Relaxed structures: P4/nmm ZrS(001) on R-3m KYS2(10-14)

11 cells of ZrS(001) on 4 of KYS2(10-14), with [210] along [1-210]; the film is strained by +1.6% and −3.6% in the plane and +1.3% along its normal. The learned potential PET-MAD placed the film on the substrate, for up to three pairs of terminations. DFT then relaxed up to 6 Å on each side of the interface, with the rest of the substrate held and the rest of the film rigid, and the same atoms of each slab alone.

The interface (28 K, 122 S, 28 Y and 66 Zr atoms), relaxed in r2SCAN+rVV10:
244
Lattice="-8.0531 0 0 -4.0265 -17.263 0 0 0 50.4" pbc="T T F"
K -8.048 -11.315 7.388
K -4.021 -11.315 7.388
S -10.064 -8.828 7.383
S -6.037 -8.828 7.383
K -8.048 -2.683 7.388
K -4.021 -2.683 7.388
S -6.037 -0.196 7.383
S -2.011 -0.196 7.383
S -10.065 -13.804 7.734
S -6.038 -13.804 7.734
S -6.038 -5.173 7.734
S -2.012 -5.173 7.734
Y -8.053 -15.722 7.766
Y -4.027 -15.722 7.766
Y -8.053 -7.091 7.766
Y -4.027 -7.091 7.766
S -8.053 -15.6 10.41
S -4.026 -15.6 10.41
S -8.053 -6.968 10.41
S -4.026 -6.968 10.41
Y -10.067 -13.685 10.483
Y -6.04 -13.685 10.483
K -10.065 -9.431 10.483
K -6.038 -9.431 10.483
Y -6.04 -5.053 10.483
Y -2.014 -5.053 10.483
K -6.038 -0.8 10.483
K -2.011 -0.8 10.483
S -8.053 -11.835 10.662
S -4.027 -11.835 10.662
S -8.053 -3.204 10.662
S -4.027 -3.204 10.662
S -10.066 -13.707 13.259
S -6.04 -13.707 13.259
S -6.04 -5.075 13.259
S -2.013 -5.075 13.259
K -8.053 -16.145 13.438
K -4.027 -16.145 13.438
Y -8.053 -11.829 13.438
Y -4.027 -11.829 13.438
K -8.053 -7.513 13.438
K -4.027 -7.513 13.438
Y -8.053 -3.198 13.438
Y -4.027 -3.198 13.438
S -10.066 -9.952 13.617
S -6.04 -9.952 13.617
S -6.04 -1.32 13.617
S -2.013 -1.32 13.617
S -8.053 -11.828 16.197
S -4.027 -11.828 16.197
S -8.053 -3.197 16.197
S -4.027 -3.197 16.197
K -10.066 -14.267 16.376
K -6.04 -14.267 16.376
Y -10.066 -9.951 16.376
Y -6.04 -9.951 16.376
K -6.04 -5.635 16.376
K -2.013 -5.635 16.376
Y -6.04 -1.319 16.376
Y -2.013 -1.319 16.376
S -8.053 -16.705 16.555
S -4.027 -16.705 16.555
S -8.053 -8.073 16.555
S -4.027 -8.073 16.555
S -10.066 -9.95 19.135
S -6.04 -9.95 19.135
S -6.04 -1.318 19.135
S -2.013 -1.318 19.135
Y -8.053 -16.704 19.314
Y -4.027 -16.704 19.314
K -8.053 -12.388 19.314
K -4.027 -12.388 19.314
Y -8.053 -8.072 19.314
Y -4.027 -8.072 19.314
K -8.053 -3.757 19.314
K -4.027 -3.757 19.314
S -10.066 -14.826 19.493
S -6.04 -14.826 19.493
S -6.04 -6.195 19.493
S -2.013 -6.195 19.493
S -8.057 -16.697 22.082
S -4.014 -16.706 22.078
S -8.045 -8.071 22.088
S -4.027 -8.066 22.087
Y -10.065 -14.828 22.244
K -10.064 -10.493 22.238
Y -6.039 -6.192 22.247
K -6.03 -1.87 22.234
Y -6.028 -14.839 22.253
K -6.039 -10.483 22.337
Y -2.004 -6.202 22.263
K -2.027 -1.843 22.328
S -8.035 -12.932 22.422
S -4.033 -12.93 22.382
S -8.071 -4.285 22.41
S -4.005 -4.311 22.392
S -10.063 -14.776 24.983
S -5.999 -14.819 24.959
S -6.049 -6.155 24.96
S -1.969 -6.127 25.009
Y -8.065 -12.951 25.103
Y -4.006 -12.901 25.084
Y -4.045 -4.296 25.09
Y -8.047 -4.236 25.102
K -4.033 -17.218 25.25
K -8.087 -17.242 25.273
S -10.115 -11.069 25.296
K -8.09 -8.597 25.302
K -4.016 -8.592 25.256
S -6.053 -2.5 25.281
S -2.131 -2.456 25.599
S -6.091 -11.241 25.657
S -3.801 -12.686 27.998
S -3.527 -4.818 27.978
S -7.204 -14.181 28.072
S -8.158 -3.268 28.082
S -1.605 -0.015 28.124
S -10.446 -15.805 28.205
S -8.575 -11.039 28.216
S -5.248 -9.363 28.178
S -1.993 -7.945 28.154
S -6.798 -6.349 28.224
S -4.896 -1.551 28.2
Zr -2.504 -2.47 28.521
Zr -6.149 -11.78 28.559
Zr -2.921 -10.366 28.736
Zr -4.79 -14.912 28.807
Zr -9.552 -13.389 28.838
Zr -9.217 -5.532 28.8
Zr -5.803 -3.921 28.784
Zr -8.018 -16.517 28.91
Zr -7.649 -8.732 28.93
Zr -4.372 -7.056 28.881
Zr -7.316 -0.941 28.852
Zr -7.154 -14.183 30.806
Zr -3.853 -12.625 30.754
Zr -5.323 -9.438 30.847
Zr -3.477 -4.75 30.766
Zr -8.238 -3.206 30.78
Zr -1.643 -0.04 30.82
Zr -10.414 -15.773 30.888
Zr -8.591 -11.018 30.852
Zr -1.985 -7.901 30.86
Zr -6.784 -6.367 30.888
Zr -4.931 -1.584 30.857
S -4.759 -14.957 31.446
S -6.214 -11.83 31.395
S -2.943 -10.266 31.409
S -9.157 -5.53 31.447
S -5.857 -3.973 31.429
S -2.554 -2.409 31.404
S -8.031 -16.521 31.511
S -9.524 -13.379 31.455
S -7.69 -8.697 31.527
S -4.373 -7.099 31.483
S -7.335 -0.861 31.464
S -10.431 -15.747 33.71
S -7.136 -14.178 33.71
S -3.842 -12.609 33.71
S -8.601 -11.039 33.71
S -5.306 -9.47 33.71
S -2.012 -7.901 33.71
S -6.77 -6.331 33.71
S -3.476 -4.762 33.71
S -8.235 -3.192 33.71
S -4.94 -1.623 33.71
S -1.646 -0.054 33.71
Zr -8.05 -16.532 34.368
Zr -4.756 -14.963 34.368
Zr -9.514 -13.394 34.368
Zr -6.22 -11.824 34.368
Zr -2.925 -10.255 34.368
Zr -7.684 -8.685 34.368
Zr -4.39 -7.116 34.368
Zr -9.148 -5.547 34.368
Zr -5.854 -3.977 34.368
Zr -2.559 -2.408 34.368
Zr -7.318 -0.839 34.368
Zr -10.429 -15.748 36.42
Zr -7.135 -14.178 36.42
Zr -3.84 -12.609 36.42
Zr -8.599 -11.039 36.42
Zr -5.304 -9.47 36.42
Zr -2.01 -7.901 36.42
Zr -6.768 -6.331 36.42
Zr -3.474 -4.762 36.42
Zr -8.233 -3.193 36.42
Zr -4.938 -1.623 36.42
Zr -1.644 -0.054 36.42
S -8.051 -16.533 37.078
S -4.756 -14.963 37.078
S -9.515 -13.394 37.078
S -6.221 -11.825 37.078
S -2.926 -10.255 37.078
S -7.685 -8.686 37.078
S -4.39 -7.117 37.078
S -9.149 -5.547 37.078
S -5.855 -3.978 37.078
S -2.56 -2.409 37.078
S -7.319 -0.839 37.078
S -10.435 -15.758 39.422
S -7.141 -14.189 39.422
S -3.846 -12.619 39.422
S -8.605 -11.05 39.422
S -5.311 -9.48 39.422
S -2.016 -7.911 39.422
S -6.775 -6.342 39.422
S -3.48 -4.772 39.422
S -8.239 -3.203 39.422
S -4.945 -1.634 39.422
S -1.65 -0.064 39.422
Zr -8.056 -16.544 40.163
Zr -4.761 -14.975 40.163
Zr -9.52 -13.405 40.163
Zr -6.226 -11.836 40.163
Zr -2.931 -10.267 40.163
Zr -7.69 -8.697 40.163
Zr -4.395 -7.128 40.163
Zr -9.154 -5.559 40.163
Zr -5.86 -3.989 40.163
Zr -2.565 -2.42 40.163
Zr -7.324 -0.85 40.163
Zr -10.438 -15.758 42.096
Zr -7.144 -14.188 42.096
Zr -3.849 -12.619 42.096
Zr -8.608 -11.05 42.096
Zr -5.313 -9.48 42.096
Zr -2.019 -7.911 42.096
Zr -6.778 -6.342 42.096
Zr -3.483 -4.772 42.096
Zr -8.242 -3.203 42.096
Zr -4.947 -1.633 42.096
Zr -1.653 -0.064 42.096
S -8.061 -16.544 42.84
S -4.767 -14.975 42.84
S -9.525 -13.405 42.84
S -6.231 -11.836 42.84
S -2.936 -10.267 42.84
S -7.695 -8.697 42.84
S -4.401 -7.128 42.84
S -9.159 -5.559 42.84
S -5.865 -3.989 42.84
S -2.57 -2.42 42.84
S -7.329 -0.85 42.84

The strained slab of P4/nmm ZrS(001) alone (66 S and 66 Zr atoms), relaxed in r2SCAN+rVV10:
132
Lattice="-8.0531 0 0 -4.0265 -17.263 0 0 0 28" pbc="T T F"
S -10.414 -15.724 6.695
S -7.12 -14.155 6.695
S -3.825 -12.586 6.695
S -8.584 -11.016 6.695
S -5.29 -9.447 6.695
S -1.995 -7.878 6.695
S -6.754 -6.308 6.695
S -3.459 -4.739 6.695
S -8.218 -3.17 6.695
S -4.923 -1.6 6.695
S -1.629 -0.031 6.695
Zr -8.035 -16.509 7.429
Zr -4.74 -14.939 7.429
Zr -9.499 -13.37 7.429
Zr -6.205 -11.801 7.429
Zr -2.91 -10.231 7.429
Zr -7.669 -8.662 7.429
Zr -4.374 -7.093 7.429
Zr -9.133 -5.523 7.429
Zr -5.838 -3.954 7.429
Zr -2.544 -2.385 7.429
Zr -7.303 -0.815 7.429
Zr -10.412 -15.728 9.438
Zr -7.117 -14.159 9.438
Zr -3.823 -12.589 9.438
Zr -8.582 -11.02 9.438
Zr -5.287 -9.451 9.438
Zr -1.993 -7.881 9.438
Zr -6.751 -6.312 9.438
Zr -3.457 -4.743 9.438
Zr -8.216 -3.173 9.438
Zr -4.921 -1.604 9.438
Zr -1.627 -0.035 9.438
S -8.033 -16.512 10.067
S -4.738 -14.943 10.067
S -9.497 -13.374 10.067
S -6.202 -11.804 10.067
S -2.908 -10.235 10.067
S -7.667 -8.666 10.067
S -4.372 -7.096 10.067
S -9.131 -5.527 10.067
S -5.836 -3.958 10.067
S -2.542 -2.388 10.067
S -7.301 -0.819 10.067
S -10.408 -15.731 12.317
S -7.114 -14.162 12.317
S -3.82 -12.592 12.317
S -8.578 -11.023 12.317
S -5.284 -9.454 12.317
S -1.989 -7.884 12.317
S -6.748 -6.315 12.317
S -3.453 -4.745 12.317
S -8.212 -3.176 12.317
S -4.918 -1.607 12.317
S -1.623 -0.037 12.317
Zr -8.028 -16.516 12.975
Zr -4.733 -14.947 12.975
Zr -9.492 -13.377 12.975
Zr -6.197 -11.808 12.975
Zr -2.903 -10.239 12.975
Zr -7.662 -8.669 12.975
Zr -4.367 -7.1 12.975
Zr -9.126 -5.53 12.975
Zr -5.831 -3.961 12.975
Zr -2.537 -2.392 12.975
Zr -7.296 -0.822 12.975
Zr -10.406 -15.731 15.027
Zr -7.112 -14.162 15.027
Zr -3.818 -12.593 15.027
Zr -8.576 -11.023 15.027
Zr -5.282 -9.454 15.027
Zr -1.987 -7.885 15.027
Zr -6.746 -6.315 15.027
Zr -3.452 -4.746 15.027
Zr -8.21 -3.176 15.027
Zr -4.916 -1.607 15.027
Zr -1.621 -0.038 15.027
S -8.028 -16.517 15.685
S -4.734 -14.947 15.685
S -9.493 -13.378 15.685
S -6.198 -11.809 15.685
S -2.904 -10.239 15.685
S -7.662 -8.67 15.685
S -4.368 -7.1 15.685
S -9.127 -5.531 15.685
S -5.832 -3.962 15.685
S -2.538 -2.392 15.685
S -7.296 -0.823 15.685
S -10.413 -15.742 18.03
S -7.118 -14.172 18.03
S -3.824 -12.603 18.03
S -8.583 -11.034 18.03
S -5.288 -9.464 18.03
S -1.994 -7.895 18.03
S -6.752 -6.325 18.03
S -3.458 -4.756 18.03
S -8.217 -3.187 18.03
S -4.922 -1.617 18.03
S -1.628 -0.048 18.03
Zr -8.033 -16.528 18.771
Zr -4.739 -14.958 18.771
Zr -9.498 -13.389 18.771
Zr -6.203 -11.82 18.771
Zr -2.909 -10.25 18.771
Zr -7.667 -8.681 18.771
Zr -4.373 -7.112 18.771
Zr -9.132 -5.542 18.771
Zr -5.837 -3.973 18.771
Zr -2.543 -2.404 18.771
Zr -7.301 -0.834 18.771
Zr -10.416 -15.741 20.704
Zr -7.121 -14.172 20.704
Zr -3.827 -12.603 20.704
Zr -8.585 -11.033 20.704
Zr -5.291 -9.464 20.704
Zr -1.996 -7.895 20.704
Zr -6.755 -6.325 20.704
Zr -3.461 -4.756 20.704
Zr -8.219 -3.187 20.704
Zr -4.925 -1.617 20.704
Zr -1.631 -0.048 20.704
S -8.039 -16.528 21.448
S -4.744 -14.958 21.448
S -9.503 -13.389 21.448
S -6.208 -11.82 21.448
S -2.914 -10.25 21.448
S -7.673 -8.681 21.448
S -4.378 -7.112 21.448
S -9.137 -5.542 21.448
S -5.842 -3.973 21.448
S -2.548 -2.404 21.448
S -7.307 -0.834 21.448
